Relaxed surfaces of La6Pd13Zn4 (Im-3m)

Miller indices refer to the conventional cell with roughly a = 9.8 Å. A slab's termination, or an adsorbate's site, needn't be the most stable one. Unless it was free, the lattice is the bulk crystal's, which may come from another functional.

A (110) slab (12 La, 26 Pd and 8 Zn atoms), relaxed in RPBE with the first 16 atoms held:
46
Lattice="8.5585 0 0 -2.8528 8.0691 0 0 0 27.4878" pbc="T T F"
Zn 1.426 2.017 11.314
Zn 4.279 6.052 11.314
Pd 0 0 12.435
Pd 2.853 0.038 12.501
Pd -0.915 2.702 12.501
Pd 6.621 5.367 12.501
Pd 2.853 8.031 12.501
La 4.591 2.806 12.68
La 1.115 5.263 12.68
Zn 4.279 0 14.808
Pd 6.621 1.37 14.808
La 1.115 1.577 14.808
Zn -1.426 4.035 14.808
Pd 2.853 4.035 14.808
La 4.591 6.492 14.808
Pd -0.915 6.699 14.808
Pd 0 0 7.769
Zn 4.279 0 7.842
Zn -1.426 4.035 7.842
La 1.724 2.438 7.886
La 3.982 5.631 7.886
Pd 4.7 2.728 7.973
Pd 1.005 5.341 7.973
La 6.861 1.2 9.879
La -1.155 6.869 9.879
Pd 3.697 1.295 10.133
Pd -0.011 3.917 10.133
Pd 2.853 4.035 10.143
Pd 5.717 4.152 10.133
Pd 2.009 6.774 10.133
La 4.547 2.836 16.906
La 1.158 5.233 16.906
Pd 5.729 0.012 17.136
Pd 7.604 2.664 17.136
Pd -1.899 5.405 17.136
Pd -0.023 8.057 17.136
Pd 0 0 17.385
Zn 1.434 2.028 18.382
Zn 4.272 6.041 18.382
Pd 3.947 1.397 19.328
Pd 5.705 3.883 19.328
Pd 2.853 4.035 19.262
Pd 0.001 4.186 19.328
Pd 1.759 6.673 19.328
La 6.787 1.253 19.671
La -1.081 6.816 19.671

A (110) slab (12 La, 26 Pd and 8 Zn atoms), relaxed in RPBE with the first 23 atoms held:
46
Lattice="8.5585 0 0 -2.8528 8.0691 0 0 0 27.4878" pbc="T T F"
Pd 0 0 6.519
Zn 4.279 0 6.592
La 1.724 2.438 6.636
Zn -1.426 4.035 6.592
La 3.982 5.631 6.636
Pd 4.7 2.728 6.723
Pd 1.005 5.341 6.723
La 6.861 1.2 8.629
La -1.155 6.869 8.629
Pd 3.697 1.295 8.883
Pd -0.011 3.917 8.883
Pd 2.853 4.035 8.893
Pd 5.717 4.152 8.883
Pd 2.009 6.774 8.883
Zn 1.426 2.017 10.064
Zn 4.279 6.052 10.064
Pd 0 0 11.185
Pd 2.853 0.038 11.251
Pd -0.915 2.702 11.251
Pd 6.621 5.367 11.251
Pd 2.853 8.031 11.251
La 4.591 2.806 11.43
La 1.115 5.263 11.43
Pd 6.61 1.378 13.545
Pd 2.853 4.035 13.462
Pd -0.904 6.691 13.545
Zn 4.279 0 13.564
La 1.088 1.539 13.593
Zn -1.426 4.035 13.564
La 4.618 6.531 13.593
La 4.532 2.847 15.628
La 1.173 5.222 15.628
Pd 5.73 0.024 15.886
Pd 7.593 2.659 15.886
Pd -1.887 5.41 15.886
Pd -0.024 8.045 15.886
Pd 0 0 16.174
Zn 1.434 2.028 17.133
Zn 4.271 6.041 17.133
Pd 2.853 4.035 17.993
Pd 3.95 1.399 18.062
Pd 5.703 3.879 18.062
Pd 0.003 4.19 18.062
Pd 1.756 6.67 18.062
La 6.777 1.26 18.429
La -1.071 6.809 18.429

A (110) slab (12 La, 26 Pd and 8 Zn atoms), relaxed in RPBE with the first 23 atoms held:
46
Lattice="8.5585 0 0 -2.8528 8.0691 0 0 0 27.4878" pbc="T T F"
La 6.787 1.253 6.566
La -1.081 6.816 6.566
Pd 3.947 1.397 6.91
Pd 5.705 3.883 6.91
Pd 0.001 4.186 6.91
Pd 1.759 6.673 6.91
Pd 2.853 4.035 6.975
Zn 1.434 2.028 7.856
Zn 4.272 6.041 7.856
Pd 0 0 8.853
Pd 5.729 0.012 9.102
Pd 7.604 2.664 9.102
Pd -1.899 5.405 9.102
Pd -0.023 8.057 9.102
La 4.547 2.836 9.332
La 1.158 5.233 9.332
Zn 4.279 0 11.43
Pd 6.621 1.37 11.43
La 1.115 1.577 11.43
Zn -1.426 4.035 11.43
Pd 2.853 4.035 11.43
La 4.591 6.492 11.43
Pd -0.915 6.699 11.43
La 4.598 2.801 13.561
La 1.108 5.268 13.561
Pd 2.849 0.019 13.731
Pd -0.931 2.693 13.731
Pd 6.637 5.377 13.731
Pd 2.857 8.05 13.731
Pd 0 0 13.821
Zn 1.411 1.995 14.929
Zn 4.295 6.074 14.929
Pd 3.692 1.291 16.096
Pd -0.013 3.911 16.096
Pd 2.853 4.035 16.086
Pd 5.719 4.158 16.096
Pd 2.014 6.778 16.096
La 6.86 1.201 16.367
La -1.154 6.868 16.367
La 1.724 2.439 18.346
Pd 4.7 2.729 18.251
Pd 1.006 5.34 18.251
La 3.981 5.63 18.346
Zn 4.279 0 18.392
Zn -1.426 4.035 18.392
Pd 0 0 18.481

A (110) slab with H added as an adsorbate (1 H, 12 La, 26 Pd and 8 Zn atoms), relaxed in RPBE with the first 23 atoms held:
47
Lattice="8.5585 0 0 -2.8528 8.0691 0 0 0 27.4878" pbc="T T F"
La 6.787 1.253 6.566
La -1.081 6.816 6.566
Pd 3.947 1.397 6.91
Pd 5.705 3.883 6.91
Pd 0.001 4.186 6.91
Pd 1.759 6.673 6.91
Pd 2.853 4.035 6.975
Zn 1.434 2.028 7.856
Zn 4.272 6.041 7.856
Pd 0 0 8.853
Pd 5.729 0.012 9.102
Pd 7.604 2.664 9.102
Pd -1.899 5.405 9.102
Pd -0.023 8.057 9.102
La 4.547 2.836 9.332
La 1.158 5.233 9.332
Zn 4.279 0 11.43
Pd 6.621 1.37 11.43
La 1.115 1.577 11.43
Zn -1.426 4.035 11.43
Pd 2.853 4.035 11.43
La 4.591 6.492 11.43
Pd -0.915 6.699 11.43
La 4.59 2.806 13.56
La 1.113 5.265 13.56
Pd 2.865 0.019 13.748
Pd -0.936 2.674 13.721
Pd 6.643 5.362 13.748
Pd 2.873 8.06 13.721
Pd -2.835 8.057 13.817
Zn 1.421 2.005 14.928
Zn 4.289 6.061 14.928
Pd 3.736 1.36 16.096
Pd -0.057 3.925 16.064
Pd 2.806 4.067 16.11
Pd 5.668 4.093 16.096
Pd 1.986 6.814 16.064
La 6.858 1.202 16.344
La -1.172 6.88 16.346
Pd 0.933 5.392 18.21
Zn 4.239 0.034 18.359
La 1.684 2.491 18.404
Pd 4.618 2.786 18.352
Zn 7.087 4.062 18.359
La 3.918 5.651 18.404
Pd -2.85 8.067 18.486
H 3.788 3.373 19.771

A (110) slab with H added as an adsorbate (1 H, 12 La, 26 Pd and 8 Zn atoms), relaxed in RPBE with the first 23 atoms held:
47
Lattice="8.5585 0 0 -2.8528 8.0691 0 0 0 27.4878" pbc="T T F"
Pd 0 0 6.519
Zn 4.279 0 6.592
La 1.724 2.438 6.636
Zn -1.426 4.035 6.592
La 3.982 5.631 6.636
Pd 4.7 2.728 6.723
Pd 1.005 5.341 6.723
La 6.861 1.2 8.629
La -1.155 6.869 8.629
Pd 3.697 1.295 8.883
Pd -0.011 3.917 8.883
Pd 2.853 4.035 8.893
Pd 5.717 4.152 8.883
Pd 2.009 6.774 8.883
Zn 1.426 2.017 10.064
Zn 4.279 6.052 10.064
Pd 0 0 11.185
Pd 2.853 0.038 11.251
Pd -0.915 2.702 11.251
Pd 6.621 5.367 11.251
Pd 2.853 8.031 11.251
La 4.591 2.806 11.43
La 1.115 5.263 11.43
Pd 2.838 4.045 13.473
Pd -0.915 6.699 13.533
Pd 6.611 1.377 13.563
La 1.08 1.554 13.589
Zn -1.423 4.04 13.561
La 4.601 6.532 13.589
Zn 1.422 8.064 13.561
La 4.537 2.844 15.598
La 1.143 5.243 15.643
Pd 5.684 0.03 15.919
Pd 7.572 2.7 15.919
Pd -1.902 5.448 15.885
Pd -0.065 8.046 15.885
Pd 8.508 0.036 16.141
Zn 1.407 2.062 17.127
Zn 4.231 6.056 17.127
Pd 3.92 1.432 18.029
Pd 5.662 3.896 18.029
Pd 2.831 4.05 18.091
Pd -0.034 4.235 18.098
Pd 1.701 6.689 18.098
La 6.725 1.296 18.446
La -1.179 6.886 18.391
H 1.398 5.063 18.927

A (110) slab with H added as an adsorbate (1 H, 12 La, 26 Pd and 8 Zn atoms), relaxed in RPBE with the first 23 atoms held:
47
Lattice="8.5585 0 0 -2.8528 8.0691 0 0 0 27.4878" pbc="T T F"
Pd 0 0 6.519
Zn 4.279 0 6.592
La 1.724 2.438 6.636
Zn -1.426 4.035 6.592
La 3.982 5.631 6.636
Pd 4.7 2.728 6.723
Pd 1.005 5.341 6.723
La 6.861 1.2 8.629
La -1.155 6.869 8.629
Pd 3.697 1.295 8.883
Pd -0.011 3.917 8.883
Pd 2.853 4.035 8.893
Pd 5.717 4.152 8.883
Pd 2.009 6.774 8.883
Zn 1.426 2.017 10.064
Zn 4.279 6.052 10.064
Pd 0 0 11.185
Pd 2.853 0.038 11.251
Pd -0.915 2.702 11.251
Pd 6.621 5.367 11.251
Pd 2.853 8.031 11.251
La 4.591 2.806 11.43
La 1.115 5.263 11.43
Pd 6.619 1.371 13.546
Pd 2.853 4.035 13.484
Pd -0.913 6.698 13.546
Zn 4.279 0 13.559
La 1.095 1.548 13.579
Zn -1.426 4.035 13.559
La 4.611 6.521 13.579
La 4.559 2.828 15.64
La 1.147 5.241 15.64
Pd 2.832 0 15.873
Pd 5.726 0 15.873
Pd -0.944 2.67 15.873
Pd -1.909 5.399 15.873
Pd 0 0 16.107
Zn 1.456 2.059 17.086
Zn 4.25 6.01 17.086
Pd 2.853 4.035 18.017
Pd 3.957 1.4 18.052
Pd 5.705 3.872 18.052
Pd 0.001 4.197 18.052
Pd 1.749 6.669 18.052
La 6.893 1.178 18.468
La -1.187 6.891 18.468
H 0 0 19.654

A (110) slab with H added as an adsorbate (1 H, 12 La, 26 Pd and 8 Zn atoms), relaxed in RPBE with the first 23 atoms held:
47
Lattice="8.5585 0 0 -2.8528 8.0691 0 0 0 27.4878" pbc="T T F"
La 6.787 1.253 6.566
La -1.081 6.816 6.566
Pd 3.947 1.397 6.91
Pd 5.705 3.883 6.91
Pd 0.001 4.186 6.91
Pd 1.759 6.673 6.91
Pd 2.853 4.035 6.975
Zn 1.434 2.028 7.856
Zn 4.272 6.041 7.856
Pd 0 0 8.853
Pd 5.729 0.012 9.102
Pd 7.604 2.664 9.102
Pd -1.899 5.405 9.102
Pd -0.023 8.057 9.102
La 4.547 2.836 9.332
La 1.158 5.233 9.332
Zn 4.279 0 11.43
Pd 6.621 1.37 11.43
La 1.115 1.577 11.43
Zn -1.426 4.035 11.43
Pd 2.853 4.035 11.43
La 4.591 6.492 11.43
Pd -0.915 6.699 11.43
La 4.58 2.813 13.562
La 1.122 5.258 13.562
Pd 2.848 0.029 13.73
Pd -0.926 2.697 13.729
Pd 6.628 5.374 13.73
Pd 2.855 8.043 13.729
Pd 8.557 0.001 13.781
Zn 1.399 1.986 14.951
Zn 4.3 6.088 14.951
Pd 3.683 1.301 16.107
Pd -0.01 3.91 16.108
Pd 2.848 4.038 16.135
Pd 5.706 4.163 16.107
Pd 2.016 6.776 16.108
La 6.805 1.24 16.317
La -1.106 6.834 16.313
Pd 4.671 2.749 18.268
Pd 1.024 5.328 18.266
Zn 4.272 0.004 18.381
Pd 8.544 0.01 18.375
La 1.673 2.38 18.402
Zn 7.126 4.04 18.381
La 4.02 5.699 18.402
H 8.509 0.035 20.035

A (110) slab with S added as an adsorbate (12 La, 26 Pd, 1 S and 8 Zn atoms), relaxed in RPBE with the first 23 atoms held:
47
Lattice="8.5585 0 0 -2.8528 8.0691 0 0 0 27.4878" pbc="T T F"
La 6.787 1.253 6.566
La -1.081 6.816 6.566
Pd 3.947 1.397 6.91
Pd 5.705 3.883 6.91
Pd 0.001 4.186 6.91
Pd 1.759 6.673 6.91
Pd 2.853 4.035 6.975
Zn 1.434 2.028 7.856
Zn 4.272 6.041 7.856
Pd 0 0 8.853
Pd 5.729 0.012 9.102
Pd 7.604 2.664 9.102
Pd -1.899 5.405 9.102
Pd -0.023 8.057 9.102
La 4.547 2.836 9.332
La 1.158 5.233 9.332
Zn 4.279 0 11.43
Pd 6.621 1.37 11.43
La 1.115 1.577 11.43
Zn -1.426 4.035 11.43
Pd 2.853 4.035 11.43
La 4.591 6.492 11.43
Pd -0.915 6.699 11.43
La 4.595 2.802 13.558
La 1.122 5.259 13.554
Pd 2.843 0.006 13.735
Pd -0.931 2.694 13.737
Pd 6.648 5.387 13.735
Pd 2.855 8.049 13.737
Pd 8.554 0.003 13.824
Zn 1.427 2.021 14.917
Zn 4.276 6.05 14.917
Pd 3.73 1.281 16.055
Pd 0.03 3.998 16.051
Pd 5.741 4.125 16.055
Pd 1.946 6.708 16.051
Pd 2.887 4.011 16.161
La 6.874 1.191 16.338
La -1.161 6.873 16.363
Pd 4.895 2.591 18.194
Zn -1.372 3.995 18.315
Pd 0.958 5.375 18.292
Zn 1.482 8.031 18.315
Pd 8.525 0.024 18.495
La 1.775 2.426 18.532
La 4.01 5.587 18.532
S 2.235 4.472 20.281

A (110) slab with S added as an adsorbate (12 La, 26 Pd, 1 S and 8 Zn atoms), relaxed in RPBE with the first 23 atoms held:
47
Lattice="8.5585 0 0 -2.8528 8.0691 0 0 0 27.4878" pbc="T T F"
La 6.787 1.253 6.566
La -1.081 6.816 6.566
Pd 3.947 1.397 6.91
Pd 5.705 3.883 6.91
Pd 0.001 4.186 6.91
Pd 1.759 6.673 6.91
Pd 2.853 4.035 6.975
Zn 1.434 2.028 7.856
Zn 4.272 6.041 7.856
Pd 0 0 8.853
Pd 5.729 0.012 9.102
Pd 7.604 2.664 9.102
Pd -1.899 5.405 9.102
Pd -0.023 8.057 9.102
La 4.547 2.836 9.332
La 1.158 5.233 9.332
Zn 4.279 0 11.43
Pd 6.621 1.37 11.43
La 1.115 1.577 11.43
Zn -1.426 4.035 11.43
Pd 2.853 4.035 11.43
La 4.591 6.492 11.43
Pd -0.915 6.699 11.43
La 4.586 2.809 13.553
La 1.12 5.26 13.553
Pd 2.85 0.009 13.743
Pd -0.941 2.69 13.743
Pd 6.647 5.379 13.743
Pd 2.856 8.06 13.743
Pd 0 0 13.825
Zn 1.428 2.02 14.898
Zn 4.277 6.049 14.898
Pd 3.746 1.323 16.064
Pd -0.002 3.973 16.064
Pd 2.853 4.035 16.097
Pd 5.707 4.096 16.064
Pd 1.959 6.746 16.064
La 6.853 1.206 16.354
La -1.148 6.863 16.354
Zn 4.279 0 18.318
Pd 4.786 2.667 18.287
Zn -1.426 4.035 18.318
Pd 0.919 5.402 18.287
La 1.71 2.419 18.427
La 3.995 5.65 18.427
Pd 0 0 18.496
S 2.853 4.035 20.253

A (110) slab with S added as an adsorbate (12 La, 26 Pd, 1 S and 8 Zn atoms), relaxed in RPBE with the first 23 atoms held:
47
Lattice="8.5585 0 0 -2.8528 8.0691 0 0 0 27.4878" pbc="T T F"
Pd 0 0 6.519
Zn 4.279 0 6.592
La 1.724 2.438 6.636
Zn -1.426 4.035 6.592
La 3.982 5.631 6.636
Pd 4.7 2.728 6.723
Pd 1.005 5.341 6.723
La 6.861 1.2 8.629
La -1.155 6.869 8.629
Pd 3.697 1.295 8.883
Pd -0.011 3.917 8.883
Pd 2.853 4.035 8.893
Pd 5.717 4.152 8.883
Pd 2.009 6.774 8.883
Zn 1.426 2.017 10.064
Zn 4.279 6.052 10.064
Pd 0 0 11.185
Pd 2.853 0.038 11.251
Pd -0.915 2.702 11.251
Pd 6.621 5.367 11.251
Pd 2.853 8.031 11.251
La 4.591 2.806 11.43
La 1.115 5.263 11.43
Pd 6.618 1.371 13.54
Pd 2.851 4.032 13.477
Pd -0.914 6.697 13.54
La 1.092 1.544 13.589
Zn 7.131 4.033 13.566
La 4.612 6.522 13.589
Zn 1.426 8.068 13.566
La 4.563 2.822 15.642
La 1.14 5.242 15.642
Pd 2.828 0.005 15.86
Pd -0.938 2.668 15.86
Pd 6.639 5.396 15.857
Pd 2.875 8.058 15.857
Pd 5.704 8.066 16.081
Zn 1.434 2.029 17.109
Zn 4.267 6.034 17.106
Pd 3.913 1.392 18.03
Pd 5.692 3.911 18.03
Pd 2.85 4.031 17.989
Pd 0.008 4.153 18.03
Pd 1.79 6.67 18.03
La 6.861 1.196 18.583
La -1.159 6.867 18.583
S 0.003 0.005 20.263
